Relaxed surfaces of SnCd8Mg27Te36 (Pm)

Miller indices refer to the conventional cell with roughly a = 13.7 Å, b = 13.7 Å, c = 12.8 Å, beta = 90.1°. A slab's termination, or an adsorbate's site, needn't be the most stable one. Unless it was free, the lattice is the bulk crystal's, which may come from another functional.

A (010) slab (8 Cd, 27 Mg, 1 Sn and 36 Te atoms), relaxed in r2SCAN with the first 24 atoms held:
72
Lattice="12.952 0 0 -0.0258 13.7836 0 0 0 25.9263" pbc="T T F"
Te 4.775 0.05 11.689
Mg 3.127 11.505 11.697
Mg 9.743 11.504 11.743
Te 11.34 0.024 11.785
Mg 3.184 2.365 11.799
Te 4.819 4.617 11.821
Te 11.333 4.573 11.789
Mg 3.218 6.905 11.799
Mg 9.744 6.872 11.782
Te 4.81 9.223 11.807
Te 11.326 9.19 11.792
Mg 9.658 2.301 11.917
Mg 12.929 0.006 14.088
Te 8 1.998 14.088
Te 1.584 2.308 14.088
Cd 6.566 4.367 14.088
Mg 12.93 4.614 14.088
Te 8.171 6.743 14.088
Te 1.598 6.91 14.088
Cd 6.568 9.016 14.088
Mg -0.013 9.201 14.088
Te 8.193 11.414 14.088
Te 1.597 11.512 14.088
Sn 5.377 12.253 14.088
Te 4.939 0.006 6.959
Te 4.942 4.598 6.985
Te 4.925 9.188 6.987
Te 11.428 9.177 7.042
Te 11.449 0.016 7.051
Te 11.456 4.603 7.058
Mg 3.673 2.301 7.728
Mg 10.156 2.312 7.746
Mg 3.656 6.886 7.728
Mg 10.125 6.883 7.716
Mg 3.651 11.49 7.707
Mg 10.146 11.486 7.702
Cd 6.463 0.021 9.323
Mg 12.893 0.017 9.418
Cd 6.369 4.588 9.412
Mg 12.896 4.595 9.427
Cd 6.378 9.179 9.395
Mg 12.87 9.161 9.408
Te 1.515 11.475 9.445
Te 1.578 2.304 9.51
Te 1.578 6.891 9.53
Te 8.07 6.889 9.539
Te 8.071 11.482 9.508
Te 8.099 2.322 9.561
Mg 9.615 2.314 16.317
Te 4.77 4.623 16.316
Te 11.299 4.585 16.349
Te 4.763 9.232 16.333
Te 11.282 9.187 16.339
Te 11.303 0.029 16.352
Te 4.709 0.048 16.484
Mg 3.119 2.374 16.459
Mg 3.161 6.911 16.455
Mg 9.691 6.873 16.464
Mg 9.708 11.504 16.498
Mg 3.064 11.501 16.581
Cd 7.019 0.046 18.051
Cd 6.92 4.603 18.068
Cd 6.927 9.201 18.084
Mg 0.404 0.02 18.172
Mg 0.41 4.594 18.158
Mg 0.37 9.16 18.175
Te 1.715 2.308 18.844
Te 8.323 2.344 18.805
Te 1.717 6.892 18.822
Te 8.253 6.905 18.842
Te 8.252 11.504 18.85
Te 1.598 11.474 18.907

A (111) slab (16 Cd, 54 Mg, 2 Sn and 72 Te atoms), relaxed in r2SCAN with the first 69 atoms held:
144
Lattice="18.8964 0 0 -8.8599 16.7203 0 0 0 29.9858" pbc="T T F"
Te 16.633 3.246 11.426
Te 1.085 8.808 11.416
Te 4.445 14.393 11.431
Mg 0.51 3.466 11.748
Mg 3.84 9.017 11.794
Mg 7.219 14.644 11.782
Te 1.575 0.908 12.118
Te 4.971 6.489 12.113
Te 8.388 12.144 12.211
Cd 4.365 1.182 12.397
Cd 7.792 6.701 12.405
Cd 11.219 12.4 12.586
Te -3.303 15.31 12.589
Te 8.923 4.112 12.69
Te 12.232 9.713 12.674
Mg -0.495 15.535 12.931
Mg 11.692 4.347 13.033
Mg -3.902 9.892 12.974
Te 12.776 1.784 13.38
Te -2.777 7.355 13.367
Te 0.547 12.929 13.357
Mg 15.559 2.008 13.7
Mg -0.001 7.57 13.674
Mg 3.334 13.158 13.693
Te 1.1 5.016 14.01
Te 4.445 10.604 14.026
Te 7.809 16.182 14.04
Mg 3.866 5.261 14.369
Mg 7.219 10.84 14.387
Mg -8.285 16.265 14.386
Te 4.971 2.714 14.698
Te 8.318 8.282 14.695
Te -6.93 13.907 14.785
Cd 7.792 2.91 15.001
Cd 11.143 8.49 14.985
Sn -2.579 14.201 15.214
Te 8.879 0.3 15.295
Te 12.255 5.894 15.293
Te -3.303 11.352 15.3
Mg 11.659 0.546 15.64
Mg 15.015 6.126 15.631
Mg -0.495 11.59 15.633
Te 16.119 3.571 15.959
Te 0.623 9.078 15.962
Te 3.903 14.708 15.955
Mg -0.001 3.779 16.27
Mg 3.386 9.366 16.306
Mg 6.686 14.928 16.276
Te 1.085 1.226 16.608
Te 4.474 6.806 16.624
Te 7.809 12.389 16.637
Mg 10.611 12.682 16.839
Mg 3.84 1.503 16.94
Mg 7.244 7.029 16.95
Te 8.318 4.473 17.304
Te 11.612 10.074 17.291
Te -3.894 15.685 17.382
Cd 11.143 4.669 17.602
Cd -4.495 10.236 17.647
Cd -1.033 15.942 17.757
Te 12.232 2.072 17.907
Te -3.295 7.674 17.892
Te 0.019 13.256 17.872
Mg 14.994 2.287 18.182
Mg -0.527 7.907 18.231
Mg 2.799 13.489 18.227
Te 0.623 5.367 18.503
Te 7.269 16.481 18.544
Te 3.916 10.935 18.564
Te 5.669 6.067 7.32
Te 8.741 11.658 7.262
Te 2.173 0.215 7.366
Sn 6.927 8.881 7.641
Te 9.46 3.395 8.017
Te 12.631 9.236 7.984
Te -2.814 14.696 7.999
Cd 1.815 2.642 8.271
Mg 8.121 5.664 8.435
Mg 11.196 11.521 8.391
Mg 4.723 0.276 8.453
Te -2.488 6.86 8.619
Te 1.02 12.417 8.635
Te 13.286 1.299 8.673
Mg -3.767 9.253 9.012
Mg -0.299 14.776 9.012
Mg 11.949 3.619 9.076
Te 8.184 15.632 9.351
Te 4.982 10.253 9.486
Te 1.709 4.932 9.611
Mg -0.03 7.128 9.585
Mg 3.537 12.617 9.572
Mg 15.778 1.264 9.716
Cd 4.669 5.115 9.701
Cd 7.643 11.399 9.717
Te 8.743 7.93 9.931
Cd -7.998 15.988 9.863
Te 5.521 2.368 10.06
Te -6.692 13.453 10.099
Mg 11.593 8.225 10.339
Mg 8.347 2.521 10.408
Mg -3.915 13.666 10.351
Te -2.757 11.133 10.743
Te 0.643 16.71 10.711
Te 12.705 5.647 10.766
Mg 12.285 0.276 11.049
Mg 0.028 11.416 11.043
Mg 15.499 5.816 11.071
Mg 0.004 0.007 18.971
Mg 3.392 5.57 18.965
Mg 6.708 11.211 18.982
Te 4.514 3.02 19.165
Te 7.78 8.614 19.169
Te 11.183 14.162 19.156
Mg 10.559 8.79 19.612
Mg 7.306 3.172 19.667
Mg -4.955 14.316 19.709
Te 11.67 6.249 19.882
Te -3.78 11.757 19.91
Te 8.472 0.671 20.023
Mg -0.699 3.637 20.233
Cd 14.516 6.212 20.19
Te 0.221 9.666 20.293
Mg 5.93 14.836 20.333
Mg 2.956 9.204 20.446
Cd -0.897 12.468 20.43
Cd 11.439 0.843 20.535
Te 15.533 3.664 20.559
Te 3.264 14.818 20.58
Mg 3.205 1.326 20.916
Mg 9.853 12.517 20.91
Mg 6.622 6.855 20.953
Te 0.517 1.447 21.268
Te 7.174 12.605 21.302
Te 3.906 6.893 21.362
Mg 10.499 4.366 21.648
Mg -5.286 10.152 21.568
Cd -1.848 8.822 21.737
Mg -1.748 15.68 21.776
Te 7.77 4.648 21.945
Te 10.946 10.251 21.937
Te -4.494 15.84 21.94
Te -4.125 7.866 22.622
Te 11.903 2.409 22.69
Te -0.655 13.502 22.869

A (11-1) slab (16 Cd, 54 Mg, 2 Sn and 72 Te atoms), relaxed in r2SCAN with the first 68 atoms held:
144
Lattice="18.9227 0 0 -8.883 16.7184 0 0 0 29.9525" pbc="T T F"
Te 2.782 0.207 11.439
Te 6.138 5.806 11.402
Te 9.472 11.39 11.412
Mg -5.046 14.303 11.642
Mg 7.218 3.248 11.763
Mg 10.555 8.836 11.754
Te 13.312 9.186 12.037
Te 9.987 3.477 12.083
Te -2.273 14.603 12.119
Cd 11.057 0.879 12.42
Cd 14.41 6.651 12.36
Cd -1.092 12.035 12.364
Te 13.905 1 12.639
Te -1.647 6.639 12.707
Te 1.721 12.238 12.693
Mg -0.415 4.105 13.049
Mg 2.825 9.69 13.016
Mg 6.192 15.196 13.054
Te 2.327 4.344 13.344
Te 5.598 9.925 13.367
Te 8.955 15.469 13.353
Sn 15.225 3.491 13.476
Mg 3.368 1.756 13.69
Mg 6.709 7.371 13.652
Mg 10.055 12.905 13.692
Te 6.141 1.989 14.019
Te 9.479 7.582 14.022
Te -6.099 13.171 14.006
Mg 10.527 5.001 14.353
Mg -5.006 10.623 14.356
Mg -1.65 16.148 14.365
Te 13.297 5.344 14.693
Te -2.232 10.828 14.678
Te 1.11 16.4 14.738
Cd -1.08 8.257 14.975
Cd 2.284 13.829 14.978
Te -1.52 2.858 15.347
Te 1.737 8.446 15.277
Te 5.089 14.022 15.324
Mg 18.412 0.251 15.638
Mg 2.824 5.895 15.623
Mg 6.168 11.467 15.645
Te 5.607 6.086 15.882
Te 2.258 0.548 15.96
Te 8.946 11.681 15.965
Mg 6.718 3.536 16.283
Mg 10.049 9.127 16.294
Mg -5.526 14.707 16.274
Te 9.482 3.767 16.624
Te 12.826 9.36 16.614
Te -2.753 14.925 16.63
Mg -1.627 12.376 16.925
Mg 10.729 1.247 16.977
Te 13.447 1.653 17.034
Mg 13.945 6.818 16.999
Te -2.214 7.048 17.286
Te 1.134 12.616 17.283
Cd 5.545 15.827 17.513
Cd 2.269 10.037 17.567
Cd -1.092 4.478 17.664
Te 1.734 4.656 17.882
Te 5.084 10.216 17.918
Te 8.394 15.778 17.883
Mg 6.156 7.597 18.136
Mg 2.827 2.098 18.224
Mg 9.506 13.24 18.228
Te 5.602 2.325 18.549
Te -6.636 13.479 18.544
Te -1.54 14.341 7.153
Te 10.836 3.231 7.368
Te 13.723 8.692 7.389
Te 14.633 0.84 7.939
Te 2.336 12.041 8.045
Te -1.072 6.503 8.072
Cd 8.549 2.296 8.257
Mg -0.405 12.182 8.251
Mg 11.978 0.93 8.424
Mg 15.14 6.709 8.412
Te 2.782 4.24 8.625
Te 6.186 9.725 8.695
Te 9.547 15.27 8.68
Mg 6.861 15.323 9.032
Mg 0.075 4.287 9.058
Mg 3.49 9.825 9.054
Te -5.473 13.046 9.258
Te 10.108 7.463 9.363
Cd -4.632 10.358 9.483
Mg 3.736 1.932 9.552
Mg 10.789 13.017 9.596
Cd -1.288 15.378 9.601
Te 6.474 1.476 9.698
Mg 7.435 7.528 9.662
Cd 11.073 4.894 9.78
Te -1.723 10.515 10.072
Te 1.592 16.077 10.105
Te 13.925 4.856 10.166
Mg 15.018 2.249 10.275
Mg 2.743 13.494 10.342
Mg -0.611 7.978 10.364
Te -1.114 2.517 10.823
Te 2.191 8.125 10.803
Te 5.534 13.693 10.806
Mg 3.356 5.593 10.997
Mg 6.696 11.136 11.016
Mg 10.043 16.652 11.007
Te 8.909 7.857 18.554
Mg 10.053 5.303 18.926
Mg -5.583 10.894 18.937
Mg -2.126 16.463 18.926
Te 12.825 5.56 19.21
Te -2.773 11.172 19.173
Te 0.667 16.684 19.192
Mg 13.886 2.939 19.456
Mg -1.699 8.626 19.578
Mg 1.866 14.156 19.602
Te 1.108 8.641 19.833
Te 16.687 3.208 19.878
Te 4.66 14.526 19.952
Cd 5.838 11.913 20.131
Mg 6.587 4.164 20.325
Mg 9.738 9.816 20.327
Mg -5.566 15.247 20.341
Cd 9.427 16.556 20.266
Cd 2.002 5.943 20.383
Te 4.97 6.44 20.503
Te 1.973 0.913 20.618
Te 8.56 12.233 20.651
Mg 10.441 1.885 20.938
Mg 13.603 7.545 20.932
Mg -1.724 13.026 20.907
Te 9.079 4.242 21.321
Te 12.272 9.87 21.288
Te -3.055 15.372 21.315
Mg 2.05 10.616 21.45
Mg -1.65 5.371 21.494
Mg 5.718 16.593 21.559
Sn 6.459 8.588 21.81
Te 12.967 2.014 21.92
Te 0.812 12.983 21.901
Te -2.817 7.73 21.959
Cd -0.335 2.347 22.051
Te 4.617 10.593 22.454
Te 0.778 4.83 22.684
Te 8.25 16.703 22.76
